Relaxed structures from a DFT study of O on As's site in AlAs (F-43m)

They can include metastable forms, forms that only their symmetry keeps from distorting, and reference structures, such as a clean host or a free molecule. Many lattices were held, and may come from another functional. Learned potentials proposed many of the starting structures, and made any amorphous part.

A supercell with the defect (108 Al, 107 As and 1 O atoms, charge -1), relaxed in r2SCAN:
216
Lattice="0 0 17.0359 0 17.0361 0 -17.0361 0 0" pbc="T T T"
Al -11.366 0.01 0.001
Al -8.526 2.824 0.005
Al -14.223 2.866 0.005
Al -11.345 5.689 0.015
Al -0.087 5.732 0.008
Al -14.205 8.517 0.005
Al -8.457 8.519 0.024
Al -11.338 11.34 0.002
Al -8.529 14.195 -0.001
Al -2.84 14.191 0.001
Al -17.032 17.034 0.002
Al -5.682 17.025 0.004
Al -5.53 5.64 0.338
Al -3.104 8.715 0.267
As -15.642 1.444 1.426
As -9.944 1.414 1.428
As -4.266 1.406 1.427
As -12.78 4.266 1.421
As -1.513 4.299 1.422
As -15.637 7.103 1.418
As -9.907 7.089 1.426
As -6.956 9.829 1.425
As -12.773 9.929 1.42
As -1.368 10.031 1.409
As -9.898 12.733 1.427
As -15.591 12.8 1.422
As -4.253 12.767 1.414
As -12.768 15.618 1.427
As -7.102 15.608 1.422
As -1.417 15.615 1.419
As -7.133 4.199 1.468
O -4.577 6.359 1.738
Al -5.023 8.235 2.185
Al -3.177 5.639 2.691
Al -14.201 0.015 2.838
Al -11.355 2.851 2.843
Al -0.054 2.876 2.835
Al -14.209 5.689 2.832
Al -11.338 8.504 2.83
Al -0.058 8.519 2.813
Al -14.205 11.338 2.837
Al -8.427 11.268 2.805
Al -17.027 14.203 2.842
Al -11.343 14.161 2.832
Al -5.669 14.178 2.83
Al -8.533 17.012 2.844
Al -2.844 17.025 2.843
Al -5.715 2.78 2.876
Al -8.466 5.701 2.888
Al -2.815 11.363 2.864
As -1.586 7.056 4.103
As -6.899 7.169 4.059
As -4.263 9.831 4.116
As -15.638 4.269 4.246
As -15.642 9.916 4.25
As -9.898 9.91 4.24
As -7.082 12.748 4.243
As -12.779 1.429 4.262
As -7.13 1.373 4.291
As -1.424 1.415 4.26
As -4.308 4.198 4.294
As -9.933 4.265 4.263
As -12.777 7.097 4.255
As -12.773 12.753 4.257
As -1.408 12.8 4.274
As -15.608 15.621 4.262
As -9.945 15.593 4.263
As -4.261 15.607 4.263
Al -5.728 5.702 5.627
Al -0.096 5.693 5.587
Al -8.397 8.458 5.558
Al -2.864 8.521 5.618
Al -5.644 11.268 5.588
Al -17.034 0.002 5.681
Al -8.528 2.839 5.689
Al -2.845 2.824 5.687
Al -14.211 2.853 5.675
Al -11.351 5.682 5.68
Al -14.21 8.51 5.667
Al -11.331 11.325 5.659
Al -0.003 11.352 5.676
Al -14.188 14.186 5.673
Al -8.506 14.164 5.667
Al -2.838 14.196 5.69
Al -11.36 17.031 5.677
Al -5.683 17.012 5.693
As -15.668 7.082 7.047
As -9.887 7.109 7.048
As -15.62 1.428 7.102
As -9.945 1.416 7.105
As -4.268 1.414 7.105
As -12.784 4.266 7.1
As -7.102 4.265 7.094
As -1.431 4.266 7.087
As -4.265 7.09 7.067
As -12.772 9.923 7.087
As -7.08 9.91 7.059
As -1.429 9.916 7.073
As -4.265 12.733 7.058
As -15.612 12.771 7.096
As -9.933 12.759 7.094
As -12.777 15.612 7.099
As -7.103 15.593 7.105
As -1.42 15.624 7.107
Al -14.197 0.002 8.517
Al -2.84 0.011 8.528
Al -11.363 2.845 8.523
Al -5.682 2.851 8.515
Al -0.006 2.859 8.517
Al -14.223 5.689 8.503
Al -8.519 5.682 8.512
Al -2.855 5.689 8.505
Al -11.332 8.503 8.493
Al -5.669 8.504 8.499
Al -0.011 8.511 8.502
Al -14.186 11.346 8.51
Al -8.498 11.326 8.492
Al -2.84 11.34 8.5
Al -17.033 14.193 8.515
Al -11.35 14.187 8.511
Al -5.671 14.161 8.503
Al -8.516 17.031 8.52
As -12.781 1.423 9.941
As -7.101 1.428 9.939
As -1.426 1.444 9.948
As -15.628 4.275 9.948
As -9.939 4.266 9.944
As -4.261 4.266 9.94
As -12.776 7.098 9.936
As -7.094 7.097 9.937
As -1.427 7.098 9.937
As -15.614 9.927 9.926
As -9.926 9.923 9.932
As -4.26 9.93 9.934
As -12.773 12.772 9.934
As -7.096 12.753 9.933
As -1.42 12.768 9.926
As -15.617 15.62 9.937
As -9.938 15.612 9.938
As -4.265 15.618 9.928
Al -17.029 11.349 11.349
Al -11.349 11.346 11.347
Al -8.512 14.185 11.349
Al -2.837 14.204 11.336
Al -11.356 0.002 11.358
Al -5.677 0.014 11.362
Al 0 0.015 11.353
Al -14.199 2.853 11.36
Al -8.515 2.853 11.371
Al -2.845 2.867 11.384
Al -11.343 5.689 11.383
Al -5.672 5.689 11.37
Al -0.018 5.692 11.383
Al -14.212 8.511 11.373
Al -8.507 8.51 11.371
Al -2.844 8.517 11.366
Al -5.676 11.339 11.367
Al -14.192 14.197 11.353
As -15.62 1.434 12.78
As -9.942 1.427 12.78
As -4.266 1.444 12.802
As -12.788 4.275 12.788
As -7.087 4.269 12.797
As -1.446 4.297 12.825
As -15.664 7.123 12.824
As -9.888 7.082 12.827
As -4.258 7.103 12.797
As -12.766 9.927 12.774
As -7.089 9.916 12.803
As -1.418 9.941 12.775
As -15.611 12.776 12.771
As -9.936 12.771 12.772
As -4.261 12.799 12.752
As -12.777 15.62 12.777
As -7.101 15.62 12.769
As -1.418 15.622 12.764
Al -14.193 0.015 14.196
Al -8.52 0.001 14.194
Al -11.356 2.859 14.203
Al -5.675 2.875 14.25
Al -0.009 2.856 14.206
Al -14.222 5.692 14.215
Al -11.342 8.511 14.207
Al -14.188 11.349 14.19
Al -8.515 11.352 14.2
Al -2.823 11.399 14.163
Al -17.024 14.212 14.185
Al -11.354 14.193 14.194
Al -5.681 14.202 14.189
Al -2.841 17.033 14.193
Al -8.427 5.693 14.292
Al -2.848 5.732 14.284
Al -5.653 8.518 14.255
Al -0.086 8.521 14.283
As -12.787 1.443 15.622
As -7.1 1.415 15.62
As -1.415 1.408 15.612
As -15.665 4.296 15.642
As -9.927 4.266 15.627
As -12.777 7.098 15.623
As -15.614 9.942 15.614
As -9.913 9.916 15.626
As -4.248 10.027 15.565
As -12.766 12.768 15.616
As -7.112 12.798 15.605
As -1.405 12.802 15.602
As -15.604 15.622 15.615
As -9.946 15.623 15.617
As -4.259 15.615 15.614
As -4.262 4.299 15.709
As -6.943 7.053 15.781
As -1.586 7.22 15.782
Al -2.836 2.812 17.033
Al -17 11.4 17.019
Al -5.703 11.361 17.013
Al -14.175 14.204 17.034

A supercell with the defect (108 Al, 107 As and 1 O atoms, charge +1), relaxed in r2SCAN:
216
Lattice="0 0 17.0359 0 17.0361 0 -17.0361 0 0" pbc="T T T"
Al -8.505 2.836 0.004
Al -2.839 2.838 0.032
Al -5.674 5.669 0.006
Al -14.2 8.53 0.004
Al -8.507 8.529 0.005
Al -2.837 8.52 0.01
Al -11.366 11.361 0.006
Al -5.659 11.377 0.008
Al -0.005 11.372 0.006
Al -14.198 14.196 0.033
Al -8.516 14.198 0.01
Al -5.663 17.031 0.005
Al -2.696 14.339 0.358
As -4.135 1.281 1.431
As -9.933 1.418 1.42
As -15.568 1.466 1.436
As -7.053 4.212 1.43
As -12.758 4.278 1.425
As -1.417 4.267 1.416
As -15.618 7.103 1.42
As -9.929 7.107 1.427
As -4.26 7.096 1.421
As -1.425 9.945 1.425
As -12.824 9.983 1.43
As -7.086 9.95 1.425
As -9.94 12.776 1.421
As -15.756 12.901 1.431
As -12.768 15.619 1.417
As -7.091 15.611 1.425
As -4.245 12.79 1.464
O -1.757 15.277 1.759
Al -0.357 14.339 2.697
Al -2.696 16.678 2.696
Al -11.358 2.828 2.838
Al -5.607 2.76 2.832
Al -0.032 2.837 2.839
Al -14.207 5.677 2.838
Al -8.502 5.653 2.835
Al -2.841 5.681 2.841
Al -11.382 8.533 2.835
Al -5.687 8.506 2.842
Al -0.01 8.52 2.838
Al -8.529 11.348 2.843
Al -14.275 11.429 2.832
Al -11.355 14.194 2.842
Al -14.198 17.003 2.84
Al -8.516 17.026 2.838
Al -2.868 11.326 2.869
Al -5.71 14.167 2.869
As -1.43 1.28 4.135
As -15.756 15.605 4.135
As -7.087 1.406 4.25
As -4.246 4.235 4.245
As -15.63 9.949 4.25
As -12.801 12.79 4.246
As -1.464 12.791 4.245
As -4.245 15.572 4.245
As -12.792 1.409 4.252
As -15.627 4.244 4.252
As -9.938 4.25 4.255
As -12.786 7.098 4.255
As -7.101 7.085 4.26
As -1.421 7.096 4.259
As -9.952 9.935 4.26
As -4.279 9.913 4.279
As -7.123 12.757 4.279
As -9.94 15.615 4.26
Al -2.832 2.76 5.607
Al -14.275 14.203 5.607
Al -14.203 2.833 5.677
Al -8.509 2.831 5.67
Al -11.358 5.678 5.671
Al -5.673 5.659 5.673
Al -0.005 5.669 5.674
Al -14.205 8.526 5.67
Al -8.525 8.51 5.678
Al -2.842 8.506 5.688
Al -5.693 11.342 5.694
Al -11.376 11.362 5.673
Al -0.007 11.376 5.659
Al -8.529 14.193 5.688
Al -2.868 14.167 5.71
Al -11.366 17.03 5.675
Al -5.659 17.028 5.659
Al -0.005 17.03 5.664
As -15.624 1.412 7.089
As -9.936 1.412 7.089
As -4.25 1.407 7.086
As -1.43 4.212 7.053
As -12.779 4.257 7.09
As -7.096 4.25 7.096
As -15.624 7.1 7.089
As -9.942 7.094 7.098
As -4.26 7.085 7.1
As -12.786 9.94 7.096
As -7.109 9.927 7.108
As -1.425 9.95 7.086
As -15.63 12.786 7.087
As -9.952 12.776 7.1
As -4.279 12.757 7.123
As -12.823 15.606 7.053
As -7.086 15.611 7.086
As -1.425 15.611 7.091
Al -11.351 2.84 8.506
Al -5.669 2.831 8.51
Al -0.004 2.836 8.506
Al -14.196 5.685 8.507
Al -8.515 5.676 8.515
Al -2.834 5.654 8.502
Al -11.36 8.521 8.515
Al -5.677 8.51 8.525
Al -0.004 8.529 8.507
Al -2.842 11.348 8.53
Al -14.205 11.366 8.51
Al -8.525 11.358 8.525
Al -11.382 14.201 8.502
Al -5.687 14.193 8.53
Al -0.01 14.198 8.516
Al -14.2 17.032 8.506
Al -8.507 17.031 8.507
Al -2.838 17.026 8.516
As -12.773 1.417 9.924
As -7.09 1.413 9.935
As -1.42 1.418 9.933
As -15.619 4.263 9.924
As -9.935 4.257 9.934
As -4.255 4.25 9.938
As -12.779 7.101 9.934
As -7.098 7.094 9.941
As -1.427 7.108 9.928
As -15.624 9.947 9.936
As -9.942 9.938 9.942
As -12.786 12.781 9.938
As -1.421 12.776 9.94
As -15.618 15.616 9.933
As -9.929 15.609 9.928
As -4.26 15.615 9.939
As -4.26 9.936 9.951
As -7.101 12.776 9.951
Al -17.032 0.004 11.344
Al -11.338 0.005 11.339
Al -14.183 2.852 11.335
Al -17.031 5.697 11.339
Al -8.506 2.84 11.351
Al -2.838 2.829 11.358
Al -11.35 5.686 11.35
Al -5.671 5.678 11.358
Al -14.196 8.529 11.351
Al -8.515 8.521 11.36
Al -2.834 8.534 11.382
Al -11.358 11.364 11.358
Al -5.673 11.363 11.377
Al -0.005 11.362 11.367
Al -14.207 14.198 11.358
Al -8.502 14.201 11.382
Al -2.841 14.194 11.355
Al -5.674 17.03 11.367
As -15.607 1.43 12.759
As -9.924 1.417 12.773
As -4.253 1.41 12.791
As -12.771 4.265 12.771
As -7.09 4.257 12.778
As -1.426 4.279 12.757
As -15.619 7.112 12.773
As -9.935 7.102 12.779
As -4.255 7.098 12.786
As -12.779 9.946 12.779
As -7.096 9.94 12.785
As -1.43 9.983 12.823
As -15.627 12.784 12.792
As -9.938 12.781 12.786
As -4.246 12.79 12.801
As -12.758 15.611 12.758
As -7.053 15.606 12.823
As -1.417 15.62 12.769
Al -14.145 0.029 14.145
Al -17.008 2.891 14.145
Al -5.677 2.833 14.202
Al -11.334 2.852 14.183
Al -14.183 5.701 14.183
Al -8.506 5.685 14.196
Al -2.838 5.678 14.207
Al -11.351 8.529 14.196
Al -5.669 8.526 14.205
Al -0.004 8.53 14.2
Al -14.203 11.359 14.203
Al -8.51 11.366 14.205
Al -11.358 14.198 14.208
Al -0.032 14.197 14.199
Al -8.505 17.032 14.2
Al -2.839 17.004 14.198
Al -2.832 11.429 14.275
Al -5.607 14.204 14.276
As -12.759 1.43 15.606
As -7.089 1.412 15.624
As -1.437 1.468 15.568
As -4.253 4.244 15.626
As -15.607 4.277 15.606
As -9.924 4.263 15.619
As -12.773 7.112 15.619
As -7.09 7.101 15.623
As -1.42 7.103 15.618
As -15.624 9.947 15.624
As -9.936 9.947 15.623
As -4.25 9.95 15.629
As -12.792 12.784 15.627
As -7.087 12.786 15.63
As -15.568 15.6 15.569
As -9.933 15.616 15.618
As -1.43 12.901 15.756
As -4.135 15.605 15.755
Al -16.691 0.346 16.69
Al -11.344 0.004 17.032
Al -14.145 2.891 17.007
Al -17.032 5.691 17.032
Al -11.338 5.697 17.03
